Relaxed structures: Pnma Ni2Si(100) on Immm Rb2PtS2(001)

1 cell of Ni2Si(100) on 1 of Rb2PtS2(001), with [010] along [100]; the film is strained by +3.8% and −1.5% in the plane and −0.9% along its normal. The learned potential PET-MAD placed the film on the substrate, for up to three pairs of terminations. DFT then relaxed up to 6 Å on each side of the interface, with the rest of the substrate held and the rest of the film rigid, and the same atoms of each slab alone.

The interface (20 Ni, 5 Pt, 10 Rb, 10 S and 10 Si atoms), relaxed in r2SCAN+rVV10:
55
Lattice="3.6415 0 0 0 7.2623 0 0 0 50.4" pbc="T T F"
Rb 1.82 3.635 7.185
Pt 1.814 0.001 8.848
S 3.637 1.522 8.847
S 3.634 5.741 8.847
Rb 1.814 3.631 10.803
Rb 0.001 7.261 11.882
S 1.821 2.104 13.782
Pt 0 3.631 13.782
S 1.821 5.158 13.782
Rb 0 0 15.659
Rb 1.821 3.631 16.8
Pt 1.821 0 18.677
S 0 1.527 18.677
S 0 5.736 18.677
Rb 1.821 3.631 20.555
Rb 0 0 21.696
S 1.821 2.104 23.573
Pt 0 3.631 23.573
S 1.821 5.158 23.573
Rb 3.64 0.021 25.41
Rb 1.852 3.505 26.614
S 0.042 5.748 28.076
Pt 1.863 7.143 28.721
S 0.042 1.182 29.492
Rb 1.865 3.891 30.05
Ni 0.045 0.931 31.745
Si 1.866 6.921 32.504
Ni 0.045 5.55 32.578
Si 0.045 3.133 32.694
Ni 1.866 1.864 33.252
Ni 1.866 4.342 33.69
Ni 0.046 0.2 34.157
Ni 0.046 2.692 34.915
Si 0.046 5.105 34.914
Si 1.867 1.375 35.43
Ni 1.866 6.321 35.588
Ni 1.867 3.814 36.149
Ni 0.046 0.723 36.627
Ni 0.045 5.456 37.246
Si 0.046 3.096 37.392
Si 1.866 6.727 37.844
Ni 1.867 1.826 37.987
Ni 1.865 4.334 38.558
Ni 0.043 0.208 39.051
Ni 0.046 2.696 39.653
Si 0.045 5.056 39.738
Si 1.867 1.449 40.298
Ni 1.865 6.349 40.336
Ni 1.866 3.827 40.956
Ni 0.045 0.693 41.526
Ni 0.045 5.529 41.954
Si 0.047 3.268 42.504
Ni 1.868 1.923 42.613
Si 1.868 6.811 42.627
Ni 1.868 4.52 43.242

The strained slab of Pnma Ni2Si(100) alone (20 Ni and 10 Si atoms), relaxed in r2SCAN+rVV10:
30
Lattice="3.6415 0 0 0 7.2623 0 0 0 25.6" pbc="T T F"
Ni 0.048 0.891 7.129
Si 0.048 3.146 7.745
Ni 0.048 5.538 7.767
Si 1.869 6.89 7.774
Ni 1.869 1.887 8.415
Ni 1.869 4.334 8.857
Ni 0.048 0.142 9.427
Ni 0.048 2.698 10.033
Si 0.048 5.077 10.1
Si 1.869 1.372 10.593
Ni 1.869 6.302 10.794
Ni 1.869 3.784 11.325
Ni 0.048 0.747 11.837
Ni 0.047 5.458 12.434
Si 0.049 3.098 12.58
Si 1.869 6.729 13.031
Ni 1.869 1.828 13.174
Ni 1.868 4.336 13.746
Ni 0.045 0.21 14.239
Ni 0.048 2.698 14.84
Si 0.048 5.059 14.926
Si 1.869 1.451 15.486
Ni 1.868 6.352 15.524
Ni 1.869 3.829 16.144
Ni 0.047 0.695 16.713
Ni 0.048 5.531 17.142
Si 0.05 3.271 17.692
Ni 1.87 1.925 17.801
Si 1.87 6.814 17.814
Ni 1.87 4.522 18.43

The interface (20 Ni, 5 Pt, 10 Rb, 10 S and 10 Si atoms), relaxed in r2SCAN+rVV10:
55
Lattice="3.6415 0 0 0 7.2623 0 0 0 50.4" pbc="T T F"
Rb 1.82 3.635 7.33
Pt 1.814 0.001 8.992
S 3.637 1.522 8.991
S 3.634 5.741 8.991
Rb 1.814 3.631 10.948
Rb 0.001 7.261 12.026
S 1.821 2.104 13.926
Pt 0 3.631 13.926
S 1.821 5.158 13.926
Rb 0 0 15.803
Rb 1.821 3.631 16.944
Pt 1.821 0 18.822
S 0 1.527 18.822
S 0 5.736 18.822
Rb 1.821 3.631 20.699
Rb 0 0 21.84
S 1.821 2.104 23.717
Pt 0 3.631 23.717
S 1.821 5.158 23.717
Rb 0.003 0.05 25.576
Rb 1.766 3.559 26.713
S 3.564 5.779 28.235
Pt 1.743 7.159 28.9
S 3.563 1.224 29.631
Rb 1.741 3.823 30.053
Ni 3.554 1.458 31.877
Ni 1.732 5.522 32.508
Si 1.733 0.564 32.904
Ni 1.731 2.93 33.113
Si 3.552 4.26 33.166
Ni 3.553 6.603 33.667
Ni 3.551 1.767 34.282
Ni 1.73 4.81 34.789
Ni 1.731 0.156 35.287
Si 1.73 2.514 35.49
Si 3.551 6.1 35.874
Ni 3.551 3.755 36.164
Ni 3.552 1.204 36.678
Ni 1.73 5.505 37.165
Ni 1.73 2.927 37.788
Si 1.731 0.566 37.933
Si 3.551 4.198 38.385
Ni 3.551 6.559 38.533
Ni 3.55 1.804 39.117
Ni 1.728 4.939 39.573
Ni 1.73 0.153 40.218
Si 1.73 2.504 40.32
Ni 3.55 3.776 40.834
Si 3.55 6.154 40.834
Ni 3.55 1.328 41.594
Ni 1.728 5.315 42.039
Ni 1.729 2.884 42.563
Si 1.73 0.506 42.696
Si 3.551 4.228 43.083
Ni 3.549 6.541 43.136

The strained slab of Pnma Ni2Si(100) alone (20 Ni and 10 Si atoms), relaxed in r2SCAN+rVV10:
30
Lattice="3.6415 0 0 0 7.2623 0 0 0 25.6" pbc="T T F"
Ni 3.548 1.624 7.242
Ni 1.727 5.479 7.58
Si 1.727 0.543 8.046
Si 3.547 4.232 8.162
Ni 1.727 2.935 8.32
Ni 3.548 6.591 8.775
Ni 3.547 1.803 9.555
Ni 1.727 4.846 9.931
Ni 1.727 0.17 10.434
Si 1.727 2.549 10.693
Si 3.547 6.106 11.002
Ni 3.547 3.785 11.358
Ni 3.548 1.185 11.891
Ni 1.727 5.525 12.339
Ni 1.726 2.935 12.981
Si 1.727 0.575 13.126
Si 3.547 4.206 13.578
Ni 3.547 6.568 13.726
Ni 3.546 1.812 14.31
Ni 1.725 4.947 14.766
Ni 1.726 0.161 15.411
Si 1.726 2.513 15.513
Ni 3.546 3.784 16.027
Si 3.547 6.163 16.027
Ni 3.546 1.337 16.787
Ni 1.724 5.323 17.233
Ni 1.725 2.892 17.756
Si 1.726 0.514 17.889
Si 3.547 4.236 18.276
Ni 3.545 6.55 18.329

The interface (20 Ni, 5 Pt, 10 Rb, 10 S and 10 Si atoms), relaxed in r2SCAN+rVV10:
55
Lattice="3.6415 0 0 0 7.2623 0 0 0 50.4" pbc="T T F"
Rb 1.82 3.635 6.896
Pt 1.814 0.001 8.559
S 3.637 1.522 8.558
S 3.634 5.741 8.558
Rb 1.814 3.631 10.515
Rb 0.001 7.261 11.593
S 1.821 2.104 13.493
Pt 0 3.631 13.493
S 1.821 5.158 13.493
Rb 0 0 15.37
Rb 1.821 3.631 16.511
Pt 1.821 0 18.389
S 0 1.527 18.389
S 0 5.736 18.389
Rb 1.821 3.631 20.266
Rb 0 0 21.407
S 1.821 2.104 23.284
Pt 0 3.631 23.284
S 1.821 5.158 23.284
Rb 3.64 7.26 25.169
Rb 1.834 3.617 26.299
S 0.009 1.488 28.199
S 0.008 5.745 28.16
Pt 1.829 7.249 28.198
Rb 1.818 3.623 29.941
Si 1.693 6.092 32.444
Ni 1.695 1.164 32.457
Si 3.517 2.39 32.911
Ni 3.516 4.791 32.985
Ni 3.515 7.225 33.503
Ni 1.696 3.225 33.99
Ni 1.695 5.714 34.718
Si 1.694 0.813 34.769
Si 3.516 4.429 35.226
Ni 3.515 2.075 35.396
Ni 3.515 6.843 35.993
Ni 1.695 3.777 36.45
Ni 1.694 1.237 37.059
Si 1.694 6.136 37.21
Si 3.515 2.508 37.668
Ni 3.515 4.869 37.811
Ni 3.514 0.108 38.43
Ni 1.692 3.206 38.86
Ni 1.693 5.746 39.451
Si 1.694 0.843 39.631
Si 3.514 4.5 40.091
Ni 3.514 2.128 40.261
Ni 3.513 6.811 40.835
Ni 1.692 3.742 41.214
Ni 1.696 1.271 41.88
Ni 3.516 4.893 42.479
Si 1.697 6.228 42.453
Si 3.518 2.496 42.617
Ni 3.517 0.194 43.147
Ni 1.696 3.454 43.518

The strained slab of Pnma Ni2Si(100) alone (20 Ni and 10 Si atoms), relaxed in r2SCAN+rVV10:
30
Lattice="3.6415 0 0 0 7.2623 0 0 0 25.6" pbc="T T F"
Ni 1.685 1.12 7.287
Si 1.685 6.034 7.264
Si 3.505 2.345 7.723
Ni 3.505 4.728 7.795
Ni 3.505 7.163 8.307
Ni 1.685 3.182 8.798
Ni 1.685 5.668 9.537
Si 1.685 0.768 9.583
Si 3.506 4.384 10.035
Ni 3.505 2.03 10.213
Ni 3.505 6.804 10.803
Ni 1.685 3.734 11.262
Ni 1.685 1.194 11.874
Si 1.685 6.092 12.023
Si 3.505 2.462 12.481
Ni 3.506 4.823 12.624
Ni 3.505 0.062 13.243
Ni 1.683 3.161 13.673
Ni 1.684 5.701 14.264
Si 1.685 0.798 14.444
Si 3.505 4.454 14.904
Ni 3.504 2.082 15.073
Ni 3.504 6.765 15.648
Ni 1.683 3.696 16.027
Ni 1.687 1.225 16.693
Ni 3.506 4.847 17.292
Si 1.688 6.183 17.266
Si 3.509 2.45 17.43
Ni 3.507 0.148 17.96
Ni 1.687 3.409 18.33
